Relaxed crystal structures

Ba3Ti4O9 (C2), relaxed in r2SCAN+U:
{"group": "C2", "cell": {"a": 9.868, "b": 5.655, "c": 8.401, "beta": 112.56}, "sites": [["Ba", "2a", 0, 0, 0], ["Ba", "4c", 0.0742, 0.5043, 0.731], ["Ti", "4c", 0.1588, 0.0116, 0.4824], ["Ti", "4c", 0.2198, 0.5019, 0.1551], ["O", "2a", 0, 0.5063, 0], ["O", "4c", 0.0576, 0.0009, 0.6664], ["O", "4c", 0.1999, 0.7495, 0.3267], ["O", "4c", 0.2056, 0.2644, 0.3409], ["O", "4c", 0.2495, 0.7617, 0.9952]]}

Fe2ZrO5 (Cmcm), relaxed in r2SCAN+U:
{"group": "Cmcm", "cell": {"a": 3.797, "b": 10.041, "c": 10.428}, "sites": [["Fe", "8f", 0, 0.1363, 0.0547], ["Zr", "4c", 0, 0.8099, 0.25], ["O", "4c", 0, 0.2308, 0.25], ["O", "8f", 0, 0.045, 0.6159], ["O", "8f", 0, 0.3076, 0.5697]]}

CoSn2O5 (Cmcm), relaxed in r2SCAN+U:
{"group": "Cmcm", "cell": {"a": 3.938, "b": 10.35, "c": 10.255}, "sites": [["Co", "4c", 0, 0.1862, 0.25], ["Sn", "8f", 0, 0.1363, 0.5668], ["O", "4c", 0, 0.7769, 0.25], ["O", "8f", 0, 0.0515, 0.1137], ["O", "8f", 0, 0.3059, 0.0629]]}
